Relaxed surfaces of Zr2PdFe3 (R-3m)

Miller indices refer to the conventional cell with roughly a = 5.0 Å, c = 12.8 Å. A slab's termination, or an adsorbate's site, needn't be the most stable one. Unless it was free, the lattice is the bulk crystal's, which may come from another functional.

A (0001) slab (12 Fe, 4 Pd and 8 Zr atoms, net moment 0.3 μB), relaxed in r2SCAN with the first 12 atoms held:
24
Lattice="5.0016 0 0 -2.5008 4.3315 0 0 0 31.6003" pbc="T T F"
Pd 0 2.888 11.795
Zr 0 0 12.377
Fe 2.501 0 13.943
Fe -1.25 2.166 13.943
Fe 1.25 2.166 13.943
Zr 0 0 15.509
Pd 2.501 1.444 16.091
Zr 0 2.888 16.672
Fe 1.25 0.722 18.239
Fe 3.751 0.722 18.239
Fe 2.501 2.888 18.239
Zr 0 2.888 19.805
Pd 0 0 7.498
Zr 2.501 1.444 8.137
Fe 0 1.446 9.63
Fe -1.248 3.608 9.63
Fe 1.248 3.608 9.63
Zr 2.501 1.444 11.214
Pd 0 0 20.395
Zr 2.501 1.444 20.92
Fe 0 1.474 22.564
Fe -1.224 3.594 22.564
Fe 1.224 3.594 22.564
Zr 2.501 1.444 23.874

A (0001) slab (24 Fe, 8 Pd and 16 Zr atoms), relaxed in r2SCAN:
48
Lattice="5.0016 0 0 0 8.6629 0 0 0 32.1818" pbc="T T F"
Pd 0 0.007 7.498
Zr 2.501 1.321 8.184
Zr 0 5.883 8.264
Fe 0 1.453 9.628
Fe 1.283 3.614 9.578
Fe 3.718 3.614 9.578
Fe 2.501 5.738 9.634
Fe 1.261 7.946 9.666
Fe 3.741 7.946 9.666
Zr 2.501 1.43 11.219
Zr 0 5.791 11.261
Pd 0 2.907 11.774
Pd 2.501 7.204 11.818
Zr 0 0.015 12.383
Zr 2.501 4.321 12.37
Fe 2.501 0.001 13.944
Fe 1.25 2.169 13.931
Fe 3.752 2.169 13.931
Fe 0 4.333 13.94
Fe 1.25 6.495 13.953
Fe 3.752 6.495 13.953
Zr 0 0.007 15.518
Zr 2.501 4.325 15.511
Pd 2.501 1.448 16.084
Pd 0 5.771 16.098
Zr 0 2.894 16.671
Zr 2.501 7.212 16.664
Fe 1.251 0.724 18.229
Fe 3.75 0.724 18.229
Fe 2.501 2.887 18.241
Fe 0 7.218 18.238
Fe 1.251 5.05 18.251
Fe 3.751 5.05 18.251
Zr 0 2.898 19.812
Zr 2.501 7.205 19.799
Pd 0 0.015 20.364
Pd 2.501 4.313 20.408
Zr 2.501 1.428 20.921
Zr 0 5.789 20.963
Fe 0 1.481 22.548
Fe 1.24 7.936 22.516
Fe 3.762 7.936 22.516
Fe 1.217 3.605 22.604
Fe 3.784 3.605 22.604
Fe 2.501 5.767 22.554
Zr 2.501 1.336 23.917
Zr 0 5.898 23.998
Pd 2.501 7.213 24.683

A (10-11) slab (18 Fe, 6 Pd and 12 Zr atoms), relaxed in r2SCAN with the first 12 atoms held:
36
Lattice="5.0016 0 0 0 9.0632 0 0 0 25.7634" pbc="T T F"
Pd 2.501 1.38 11.606
Fe 1.25 3.646 11.606
Fe 3.751 3.646 11.606
Pd 0 5.912 11.606
Fe 1.25 8.177 11.606
Fe 3.751 8.177 11.606
Zr 0 1.289 13.16
Zr 2.501 5.821 13.16
Fe 0 4.336 13.659
Fe 2.501 8.868 13.659
Zr 2.501 2.851 14.158
Zr 0 7.383 14.158
Pd 0 0.024 7.521
Pd 2.501 4.555 7.521
Fe 1.251 2.246 7.667
Fe 3.75 2.246 7.667
Fe 1.25 6.778 7.667
Fe 3.752 6.778 7.667
Zr 0 4.442 8.939
Zr 2.501 8.974 8.939
Fe 2.501 2.941 9.564
Fe 0 7.473 9.564
Zr 0 1.463 10.082
Zr 2.501 5.995 10.082
Fe 1.255 0.52 15.705
Fe 3.746 0.52 15.705
Fe 1.245 5.052 15.705
Fe 3.756 5.052 15.705
Pd 0 2.787 15.751
Pd 2.501 7.318 15.751
Zr 2.501 2.757 17.201
Zr 0 7.288 17.201
Fe 0 1.102 17.757
Fe 2.501 5.633 17.757
Zr 0 4.378 18.181
Zr 2.501 8.909 18.181

A (01-12) slab (18 Fe, 6 Pd and 12 Zr atoms), relaxed in r2SCAN with the first 12 atoms held:
36
Lattice="5.0016 0 0 0 10.3517 0 0 0 24.8606" pbc="T T F"
Fe 1.25 1.38 11.095
Fe 3.751 1.38 11.095
Fe 1.25 6.555 11.095
Fe 3.751 6.555 11.095
Zr 0 4.047 12.018
Zr 0 9.223 12.018
Fe 2.501 0.171 12.892
Pd 2.501 2.759 12.892
Fe 2.501 5.347 12.892
Pd 2.501 7.935 12.892
Zr 0 1.471 13.766
Zr 0 6.647 13.766
Fe 1.344 3.686 7.666
Fe 3.657 3.686 7.666
Fe 1.344 8.862 7.666
Fe 3.657 8.862 7.666
Zr 2.501 1.236 8.412
Zr 2.501 6.411 8.412
Pd 0 0.019 9.261
Fe 0 2.59 9.333
Pd 0 5.195 9.261
Fe 0 7.766 9.333
Zr 2.501 3.872 10.201
Zr 2.501 9.048 10.201
Fe 1.252 4.145 14.689
Fe 3.75 4.145 14.689
Fe 1.252 9.321 14.689
Fe 3.75 9.321 14.689
Zr 2.501 1.602 15.576
Zr 2.501 6.778 15.576
Fe 0 2.845 16.372
Fe 0 8.021 16.372
Pd 0 0.313 16.547
Pd 0 5.488 16.547
Zr 2.501 4.154 17.156
Zr 2.501 9.33 17.156

A (02-21) slab (36 Fe, 12 Pd and 24 Zr atoms), relaxed in r2SCAN:
72
Lattice="5.0016 0 0 0 17.4228 0 0 0 27.8147" pbc="T T F"
Pd 0 17.404 7.584
Zr 0 4.828 8.443
Zr 2.501 13.558 8.418
Fe 1.222 1.995 8.678
Fe 3.78 1.995 8.678
Fe 2.501 6.567 8.724
Fe 1.288 10.612 8.726
Fe 3.713 10.612 8.726
Fe 0 15.132 8.683
Zr 2.501 16.703 8.74
Zr 0 7.942 8.854
Pd 2.501 4.059 9.506
Pd 0 12.702 9.499
Zr 0 0.07 10.456
Zr 2.501 8.783 10.473
Fe 2.501 1.686 10.72
Fe 1.24 6 10.707
Fe 3.762 6 10.707
Fe 1.259 14.708 10.672
Fe 3.743 14.708 10.672
Fe 0 10.379 10.754
Zr 0 3.187 10.998
Zr 2.501 11.903 10.971
Pd 2.501 16.717 11.728
Pd 0 8 11.772
Zr 2.501 4.104 12.572
Zr 0 12.808 12.553
Fe 1.255 1.278 12.842
Fe 3.746 1.278 12.842
Fe 0 5.641 12.839
Fe 2.501 14.356 12.806
Fe 1.247 9.99 12.87
Fe 3.755 9.99 12.87
Zr 2.501 7.181 13.121
Zr 0 15.891 13.095
Pd 0 3.279 13.908
Pd 2.501 11.991 13.907
Zr 0 8.09 14.72
Zr 2.501 16.8 14.694
Fe 1.247 13.991 14.945
Fe 3.755 13.991 14.945
Fe 0 0.918 14.976
Fe 1.255 5.28 14.973
Fe 3.746 5.28 14.973
Fe 2.501 9.625 15.009
Zr 2.501 2.454 15.242
Zr 0 11.173 15.261
Pd 0 15.981 16.043
Pd 2.501 7.264 16.088
Zr 0 3.372 16.817
Zr 2.501 12.079 16.844
Fe 1.24 0.558 17.108
Fe 3.762 0.558 17.108
Fe 2.501 4.872 17.096
Fe 1.259 9.273 17.143
Fe 3.743 9.273 17.143
Fe 0 13.602 17.061
Zr 2.501 15.198 17.342
Zr 0 6.489 17.359
Pd 2.501 2.499 18.309
Pd 0 11.279 18.315
Zr 0 16.039 18.961
Fe 1.222 4.564 19.137
Fe 3.779 4.564 19.137
Zr 2.501 7.279 19.075
Fe 0 8.85 19.132
Fe 1.288 13.37 19.089
Fe 3.713 13.37 19.089
Fe 2.501 17.414 19.091
Zr 0 1.73 19.372
Zr 2.501 10.424 19.397
Pd 0 6.577 20.23

A (01-15) slab (30 Fe, 10 Pd and 20 Zr atoms), relaxed in r2SCAN:
60
Lattice="5.0016 0 0 0 16.8008 0 0 0 26.0743" pbc="T T F"
Fe 2.501 13.407 7.661
Zr 0 0.622 8.418
Zr 2.501 9.101 8.4
Pd 0 7.294 8.589
Pd 2.501 15.813 8.554
Fe 1.218 3.209 8.683
Fe 3.784 3.209 8.683
Fe 1.303 11.618 8.687
Fe 3.698 11.618 8.687
Zr 2.501 5.949 8.945
Zr 0 14.287 8.875
Fe 2.501 1.386 9.701
Fe 0 9.731 9.684
Zr 0 5.25 10.634
Zr 2.501 13.66 10.554
Pd 2.501 3.726 10.849
Fe 1.265 7.914 10.783
Fe 3.737 7.914 10.783
Pd 0 12.105 10.843
Fe 1.243 16.328 10.785
Fe 3.758 16.328 10.785
Zr 0 2.161 11.103
Zr 2.501 10.568 11.125
Fe 2.501 6.075 11.909
Fe 0 14.465 11.894
Zr 2.501 1.534 12.827
Zr 0 9.919 12.81
Pd 0 0 13.037
Fe 1.252 4.2 13.044
Fe 3.749 4.2 13.044
Pd 2.501 8.4 13.037
Fe 1.252 12.601 13.031
Fe 3.749 12.601 13.031
Zr 2.501 15.266 13.247
Zr 0 6.882 13.265
Fe 0 2.335 14.18
Fe 2.501 10.726 14.165
Zr 2.501 6.233 14.949
Zr 0 14.641 14.971
Pd 0 4.696 15.231
Pd 2.501 13.075 15.225
Fe 1.243 0.473 15.289
Fe 3.758 0.473 15.289
Fe 1.265 8.887 15.292
Fe 3.737 8.887 15.292
Zr 0 11.55 15.44
Zr 2.501 3.14 15.521
Fe 0 7.07 16.39
Fe 2.501 15.415 16.373
Zr 2.501 10.851 17.129
Zr 0 2.514 17.2
Fe 1.303 5.183 17.387
Fe 3.698 5.183 17.387
Fe 1.218 13.592 17.391
Fe 3.784 13.592 17.391
Pd 2.501 0.988 17.521
Pd 0 9.507 17.485
Zr 2.501 7.7 17.675
Zr 0 16.177 17.657
Fe 2.501 3.394 18.414

A (11-20) slab (30 Fe, 10 Pd and 20 Zr atoms), relaxed in r2SCAN with the first 24 atoms held:
60
Lattice="8.6629 0 0 -2.8876 8.5909 0 0 0 26.2535" pbc="T T F"
Fe -0.722 2.148 11.251
Fe 3.61 2.148 11.251
Fe -2.166 6.443 11.251
Fe 2.166 6.443 11.251
Pd 4.331 0 12.502
Zr 1.444 0.581 12.502
Fe 5.775 2.148 12.502
Zr 1.444 3.714 12.502
Pd -1.444 4.295 12.502
Zr 4.331 4.877 12.502
Fe 0 6.443 12.502
Zr 4.331 8.009 12.502
Fe -0.722 2.148 13.752
Fe 3.61 2.148 13.752
Fe -2.166 6.443 13.752
Fe 2.166 6.443 13.752
Pd 0 0 15.002
Zr 5.775 0.581 15.002
Fe 1.444 2.148 15.002
Zr 5.775 3.714 15.002
Pd 2.888 4.295 15.002
Zr 0 4.877 15.002
Fe 4.331 6.443 15.002
Zr 0 8.009 15.002
Pd 4.331 0 7.574
Zr 1.51 0.614 7.606
Zr 1.378 3.681 7.606
Pd -1.444 4.295 7.574
Zr 4.397 4.91 7.606
Zr 4.266 7.977 7.606
Fe 5.775 2.148 7.694
Fe 0 6.443 7.694
Fe -0.676 2.122 8.714
Fe 3.564 2.173 8.714
Fe 2.212 6.418 8.714
Fe 6.451 6.469 8.714
Pd 0 0 10.017
Zr 5.783 0.592 10.004
Fe 1.444 2.148 9.977
Zr 5.768 3.704 10.004
Pd 2.888 4.295 10.017
Zr 0.007 4.887 10.004
Fe 4.331 6.443 9.977
Zr -0.007 7.999 10.004
Fe -0.717 2.135 16.268
Fe 3.605 2.16 16.268
Fe 2.171 6.431 16.268
Fe -2.171 6.456 16.268
Fe 5.775 2.148 17.438
Fe 0 6.443 17.438
Zr 1.497 0.547 17.508
Zr 1.391 3.749 17.508
Zr 4.384 4.842 17.508
Zr 4.279 8.044 17.508
Pd 4.331 0 17.568
Pd -1.444 4.295 17.568
Fe -0.648 1.932 18.6
Fe 3.536 2.364 18.6
Fe 2.239 6.227 18.6
Fe 6.424 6.659 18.6

A (10-17) slab (42 Fe, 14 Pd and 28 Zr atoms), relaxed in r2SCAN:
84
Lattice="5.0016 0 0 0 21.9634 0 0 0 26.8597" pbc="T T F"
Fe 0 0.543 7.616
Zr 2.501 16.248 7.931
Zr 0 5.136 8.016
Pd 2.501 19.164 8.298
Pd 0 8.051 8.36
Fe 1.246 2.586 8.461
Fe 3.755 2.586 8.461
Fe 1.229 13.664 8.49
Fe 3.773 13.664 8.49
Zr 2.501 21.949 8.952
Zr 0 10.837 9.065
Fe 0 15.589 9.14
Fe 2.501 4.454 9.28
Zr 2.501 8.778 9.399
Zr 0 19.993 9.381
Pd 2.501 11.84 9.813
Fe 1.265 17.525 10.018
Fe 3.736 17.525 10.018
Pd 0 1.022 10.115
Fe 1.24 6.43 10.115
Fe 3.761 6.43 10.115
Zr 2.501 14.886 10.649
Zr 0 3.901 10.8
Fe 0 8.431 10.902
Fe 2.501 19.512 10.862
Zr 0 13.088 11.056
Zr 2.501 2.101 11.204
Fe 1.258 10.422 11.639
Fe 3.743 10.422 11.639
Pd 0 15.992 11.702
Fe 1.25 21.447 11.731
Fe 3.752 21.447 11.731
Pd 2.501 4.973 11.867
Zr 0 18.864 12.29
Zr 2.501 7.826 12.355
Fe 2.501 12.442 12.438
Fe 0 1.466 12.638
Zr 2.501 17.092 12.817
Zr 0 6.085 12.962
Fe 1.252 14.444 13.339
Fe 3.75 14.444 13.339
Pd 0 8.95 13.43
Pd 2.501 19.932 13.43
Fe 1.252 3.456 13.521
Fe 3.75 3.456 13.521
Zr 0 11.815 13.898
Zr 2.501 0.808 14.042
Fe 0 16.433 14.222
Fe 2.501 5.458 14.423
Zr 2.501 10.074 14.505
Zr 0 21 14.57
Pd 2.501 12.927 14.994
Fe 1.25 18.416 15.129
Fe 3.752 18.416 15.129
Pd 0 1.908 15.158
Fe 1.258 7.478 15.221
Fe 3.743 7.478 15.221
Zr 2.501 15.799 15.656
Zr 0 4.812 15.804
Fe 0 9.469 15.958
Fe 2.501 20.351 15.998
Zr 0 13.999 16.061
Zr 2.501 3.014 16.21
Fe 1.24 11.47 16.745
Fe 3.761 11.47 16.745
Pd 0 16.878 16.746
Fe 1.265 0.374 16.842
Fe 3.736 0.374 16.842
Pd 2.501 6.06 17.047
Zr 2.501 9.122 17.461
Zr 0 19.87 17.479
Fe 2.501 13.446 17.58
Fe 0 2.31 17.72
Zr 0 7.063 17.796
Zr 2.501 17.913 17.908
Fe 1.229 4.235 18.37
Fe 3.773 4.235 18.37
Fe 1.247 15.314 18.399
Fe 3.755 15.314 18.399
Pd 0 9.849 18.5
Pd 2.501 20.699 18.562
Zr 0 12.764 18.844
Zr 2.501 1.651 18.929
Fe 0 17.356 19.244

A (10-14) slab (24 Fe, 8 Pd and 16 Zr atoms), relaxed in r2SCAN with the first 24 atoms held:
48
Lattice="5.0016 0 0 0 14.3951 0 0 0 24.0832" pbc="T T F"
Pd 2.501 3.229 10.085
Fe 0 6.828 10.085
Pd 2.501 10.427 10.085
Fe 0 14.025 10.085
Zr 2.501 5.893 11.342
Zr 2.501 13.091 11.342
Fe 1.25 1.368 11.377
Fe 3.751 1.368 11.377
Zr 0 4.041 11.413
Fe 1.25 8.566 11.377
Fe 3.751 8.566 11.377
Zr 0 11.238 11.413
Fe 2.501 3.106 12.67
Pd 0 6.705 12.67
Fe 2.501 10.303 12.67
Pd 0 13.902 12.67
Zr 0 2.171 13.927
Zr 0 9.369 13.927
Zr 2.501 0.319 13.998
Fe 1.25 4.844 13.962
Fe 3.751 4.844 13.962
Zr 2.501 7.516 13.998
Fe 1.25 12.041 13.962
Fe 3.751 12.041 13.962
Pd 0 7.186 7.523
Pd 0 14.384 7.523
Fe 2.501 3.336 7.558
Fe 2.501 10.533 7.558
Zr 2.501 0.494 8.796
Zr 0 2.463 8.772
Fe 1.251 5.123 8.787
Fe 3.75 5.123 8.787
Zr 2.501 7.692 8.796
Zr 0 9.66 8.772
Fe 1.251 12.321 8.787
Fe 3.75 12.321 8.787
Fe 0 6.482 15.344
Fe 0 13.679 15.344
Pd 2.501 3.093 15.41
Pd 2.501 10.291 15.41
Fe 1.213 1.12 16.346
Fe 3.789 1.12 16.346
Fe 1.213 8.318 16.346
Fe 3.789 8.318 16.346
Zr 0 3.842 16.373
Zr 0 11.039 16.373
Zr 2.501 5.843 16.481
Zr 2.501 13.04 16.481

A (11-23) slab (30 Fe, 10 Pd and 20 Zr atoms), relaxed in r2SCAN with the first 22 atoms held:
60
Lattice="8.6629 0 0 -2.8876 9.9408 0 0 0 25.0179" pbc="T T F"
Fe 3.61 1.227 10.742
Fe 7.941 1.227 10.742
Pd 2.888 3.712 10.742
Fe 2.166 6.197 10.742
Fe 6.497 6.197 10.742
Pd 1.444 8.683 10.742
Zr 0 4.215 11.034
Zr -1.444 9.185 11.034
Fe 5.775 0.598 11.822
Fe 4.331 5.568 11.822
Zr 1.444 1.951 12.61
Zr 0 6.922 12.61
Pd 7.219 2.454 12.903
Fe 2.166 4.939 12.903
Fe 6.497 4.939 12.903
Pd 5.775 7.424 12.903
Fe 0.722 9.91 12.903
Fe 5.053 9.91 12.903
Zr 4.331 2.956 13.196
Zr 2.888 7.927 13.196
Fe 0 4.31 13.984
Fe -1.444 9.28 13.984
Fe 5.801 2.979 7.693
Fe 4.357 7.95 7.693
Zr 1.42 4.66 8.392
Zr -0.024 9.63 8.392
Fe 3.669 2.441 8.608
Pd -1.395 4.915 8.605
Fe 2.226 7.411 8.608
Pd -2.838 9.885 8.605
Fe -0.673 2.458 8.666
Fe -2.117 7.428 8.666
Zr 5.849 0.497 8.833
Zr 4.405 5.468 8.833
Fe 1.478 1.871 9.66
Fe 0.034 6.841 9.66
Zr 5.77 3.205 10.46
Zr 4.326 8.175 10.46
Zr 5.786 0.699 14.744
Zr 4.342 5.67 14.744
Pd 2.887 1.17 15.082
Fe 6.506 3.646 15.076
Fe 2.163 3.661 15.078
Pd 1.443 6.14 15.082
Fe 0.719 8.631 15.078
Fe 5.062 8.616 15.076
Zr 0.021 1.668 15.351
Zr -1.422 6.638 15.351
Fe 4.298 3.055 16.146
Fe 2.854 8.025 16.146
Zr -0.03 4.351 16.922
Zr -1.474 9.321 16.922
Fe 6.444 2.371 17.066
Fe 5 7.341 17.066
Fe 2.075 2.477 17.211
Pd 5.777 4.939 17.193
Fe 0.632 7.448 17.211
Pd 4.333 9.91 17.193
Zr 4.301 0.296 17.362
Zr 2.857 5.266 17.362

A (21-31) slab (42 Fe, 14 Pd and 28 Zr atoms), relaxed in r2SCAN:
84
Lattice="10.3517 0 0 3.102 11.0703 0 0 0 26.3686" pbc="T T F"
Fe 6.475 1.958 7.7
Zr 6.89 6.723 7.959
Zr 12.228 6.858 8.001
Pd 7.944 4.077 8.317
Pd 2.753 4.109 8.391
Fe 5.331 4.062 8.449
Fe 7.079 9.773 8.383
Fe 12.26 9.794 8.402
Fe 10.515 4.089 8.454
Zr 3.908 1.473 8.9
Zr 9.022 1.42 8.976
Fe 4.221 6.076 9.228
Fe 9.34 6.087 9.211
Zr 4.424 10.68 9.261
Zr 9.573 10.681 9.267
Fe 1.354 2.552 9.894
Fe 6.564 2.57 9.944
Fe 8.158 8.141 9.904
Fe 2.996 8.17 9.947
Pd 5.556 8.156 9.869
Pd 10.73 8.153 9.876
Zr 11.815 5.448 10.559
Zr 6.656 5.453 10.591
Fe 6.905 10.18 10.726
Fe 12.076 10.174 10.762
Zr 4.051 3.746 10.992
Zr 9.217 3.74 10.96
Fe 2.575 1.131 11.509
Pd 5.167 1.121 11.54
Pd 10.347 1.12 11.55
Fe 7.75 1.11 11.568
Fe 4.162 6.681 11.591
Fe 9.32 6.674 11.567
Zr 4.226 9.577 12.166
Zr 9.403 9.572 12.163
Fe 1.389 3.145 12.389
Fe 6.565 3.143 12.397
Zr 6.785 7.871 12.543
Zr 11.964 7.862 12.526
Pd 2.76 5.197 13.185
Fe 5.351 5.206 13.2
Pd 7.936 5.197 13.185
Fe 10.522 5.188 13.171
Fe 6.893 10.738 13.171
Fe 12.082 10.727 13.2
Zr 3.91 2.533 13.845
Zr 9.088 2.524 13.828
Fe 4.132 7.249 13.981
Fe 9.308 7.251 13.974
Zr 1.296 0.818 14.206
Zr 6.469 0.823 14.208
Fe 1.357 3.714 14.779
Fe 6.552 3.721 14.803
Pd 5.525 9.275 14.821
Fe 8.122 9.284 14.803
Pd 10.706 9.274 14.829
Fe 2.946 9.264 14.861
Zr 11.82 6.649 15.379
Zr 6.655 6.653 15.41
Fe 3.795 0.22 15.608
Fe 8.967 0.214 15.644
Zr 4.056 4.947 15.811
Zr 9.216 4.941 15.78
Fe 2.524 2.224 16.422
Fe 9.31 7.825 16.426
Pd 5.142 2.241 16.494
Pd 10.316 2.238 16.5
Fe 7.714 2.253 16.465
Fe 4.166 7.842 16.475
Fe 1.298 4.319 17.142
Zr 4.198 10.784 17.109
Zr 9.4 10.782 17.103
Fe 6.531 4.307 17.159
Zr 6.851 8.972 17.396
Zr 11.965 8.919 17.471
Fe 5.355 6.303 17.916
Fe 10.539 6.335 17.924
Fe 3.612 0.596 17.968
Fe 8.792 0.621 17.987
Pd 2.766 6.285 17.979
Pd 7.927 6.319 18.053
Zr 3.641 3.534 18.369
Zr 8.979 3.67 18.41
Fe 9.407 8.443 18.667

A (11-26) slab (42 Fe, 14 Pd and 28 Zr atoms), relaxed in r2SCAN:
84
Lattice="8.6629 0 0 -2.8876 13.1858 0 0 0 26.4052" pbc="T T F"
Fe -0.547 7.972 7.644
Zr 1.703 5.524 7.675
Fe 3.587 7.877 7.709
Zr 5.803 9.996 8.084
Pd -0.208 3.618 8.345
Fe 2.918 0.276 8.424
Fe 5.782 7.08 8.419
Pd 2.921 10.228 8.352
Zr 5.613 4.265 8.789
Zr 0.1 10.753 8.764
Fe -0.705 6.096 9.132
Fe -2.107 12.563 9.079
Fe 3.691 6.163 9.238
Fe 2.185 12.65 9.196
Zr 1.434 8.032 9.542
Zr 7.221 1.49 9.566
Pd 4.401 1.892 9.785
Fe 4.354 11.733 9.914
Pd -1.451 8.472 10.015
Fe 1.444 5.172 10.057
Zr 1.578 2.412 10.157
Zr 4.307 8.844 10.486
Fe -0.742 4.227 10.757
Fe 3.629 4.25 10.773
Fe -2.17 10.811 10.77
Fe 2.155 10.823 10.78
Zr -0.041 12.828 11.102
Zr 5.805 6.202 11.211
Pd 0.004 0.016 11.496
Fe 5.783 3.282 11.527
Fe -0.003 9.881 11.594
Pd 2.897 6.584 11.681
Zr 5.75 0.369 11.976
Zr 0.017 6.972 12.086
Fe 3.615 2.312 12.283
Fe 7.944 2.345 12.31
Fe 2.172 8.935 12.438
Fe 6.498 8.939 12.448
Zr 1.453 4.283 12.709
Zr 4.328 10.944 12.791
Fe 1.439 1.395 13.106
Pd 7.219 4.694 13.202
Pd 1.445 11.287 13.202
Fe 4.338 7.994 13.298
Zr -1.439 11.63 13.612
Zr 4.322 5.105 13.695
Fe 7.942 0.45 13.955
Fe 3.605 0.452 13.965
Fe 6.496 7.044 14.093
Fe 2.161 7.076 14.12
Zr 5.759 2.417 14.317
Zr 0.026 9.019 14.427
Pd 2.879 2.804 14.723
Fe 2.892 12.693 14.809
Fe -0.007 6.106 14.876
Pd 5.772 9.372 14.907
Zr -0.029 3.186 15.193
Zr 2.93 9.746 15.302
Fe 2.147 5.138 15.631
Fe 6.517 5.162 15.646
Fe 0.734 11.751 15.623
Fe 5.06 11.763 15.633
Zr 1.471 0.544 15.917
Zr 4.199 6.977 16.247
Fe 4.333 4.216 16.347
Pd 7.228 0.915 16.388
Fe -1.465 10.842 16.489
Pd 1.375 7.496 16.618
Zr -1.446 7.9 16.837
Zr 4.343 1.354 16.86
Fe 2.087 3.225 17.166
Fe 0.704 9.923 17.207
Fe 6.483 3.291 17.268
Fe 4.996 10.01 17.324
Zr 0.161 5.124 17.613
Zr 2.789 11.819 17.64
Fe -0.007 2.308 17.988
Fe 2.859 9.111 17.98
Pd 5.985 5.77 18.059
Pd -0.031 12.345 18.051
Zr 5.748 12.578 18.318
Fe 2.19 1.509 18.694
Zr 4.084 3.856 18.73
Fe 6.329 1.42 18.759

A (20-25) slab (48 Fe, 16 Pd and 32 Zr atoms), relaxed in r2SCAN:
96
Lattice="5.0016 0 0 0 22.4427 0 0 0 28.2644" pbc="T T F"
Pd 0 0.189 7.606
Zr 2.501 6.152 7.97
Zr 0 17.399 7.992
Fe 2.501 3.409 8.357
Fe 0 14.632 8.397
Fe 1.281 9.101 8.509
Fe 3.72 9.101 8.509
Fe 1.219 20.318 8.49
Fe 3.783 20.318 8.49
Zr 2.501 0.395 8.976
Zr 0 11.665 9.001
Pd 0 6.959 9.063
Pd 2.501 18.179 9.087
Zr 0 2.314 9.343
Zr 2.501 13.573 9.36
Fe 2.501 10.62 9.926
Fe 1.244 4.855 9.964
Fe 3.758 4.855 9.964
Fe 1.261 16.08 10.005
Fe 3.741 16.08 10.005
Fe 0 21.724 10.014
Zr 2.501 7.496 10.63
Zr 0 18.695 10.667
Pd 2.501 2.753 10.832
Pd 0 13.994 10.874
Zr 0 9.304 10.99
Zr 2.501 20.484 11.021
Fe 1.255 0.664 11.645
Fe 3.747 0.664 11.645
Fe 0 6.297 11.61
Fe 1.25 11.909 11.646
Fe 3.751 11.909 11.646
Fe 2.501 17.517 11.65
Zr 0 3.285 12.269
Zr 2.501 14.504 12.311
Pd 2.501 9.805 12.445
Pd 0 21.007 12.491
Zr 2.501 5.088 12.632
Zr 0 16.3 12.678
Fe 2.501 2.072 13.303
Fe 1.249 7.688 13.28
Fe 3.753 7.688 13.28
Fe 0 13.281 13.341
Fe 1.253 18.893 13.325
Fe 3.749 18.893 13.325
Zr 0 10.267 13.951
Zr 2.501 21.482 13.967
Pd 0 5.579 14.111
Pd 2.501 16.787 14.153
Zr 0 0.884 14.298
Zr 2.501 12.099 14.314
Fe 1.248 3.473 14.94
Fe 3.753 3.473 14.94
Fe 2.501 9.085 14.924
Fe 1.252 14.678 14.985
Fe 3.75 14.678 14.985
Fe 0 20.294 14.962
Zr 2.501 6.066 15.587
Zr 0 17.278 15.633
Pd 2.501 1.359 15.774
Pd 0 12.56 15.82
Zr 0 7.862 15.954
Zr 2.501 19.081 15.995
Fe 0 4.849 16.615
Fe 1.25 10.457 16.62
Fe 3.751 10.457 16.62
Fe 1.246 21.702 16.62
Fe 3.756 21.702 16.62
Fe 2.501 16.069 16.655
Zr 0 1.882 17.243
Zr 2.501 13.062 17.275
Pd 2.501 8.372 17.391
Pd 0 19.613 17.433
Zr 2.501 3.671 17.598
Zr 0 14.87 17.635
Fe 2.501 0.642 18.25
Fe 1.24 6.286 18.26
Fe 3.762 6.286 18.26
Fe 0 11.747 18.339
Fe 1.257 17.511 18.301
Fe 3.745 17.511 18.301
Zr 0 8.794 18.905
Zr 2.501 20.052 18.922
Pd 0 4.187 19.178
Pd 2.501 15.407 19.202
Zr 2.501 10.701 19.264
Zr 0 21.971 19.289
Fe 1.282 2.048 19.775
Fe 3.72 2.048 19.775
Fe 1.219 13.266 19.756
Fe 3.782 13.266 19.756
Fe 2.501 7.733 19.867
Fe 0 18.957 19.908
Zr 2.501 4.966 20.273
Zr 0 16.214 20.295
Pd 2.501 22.177 20.659
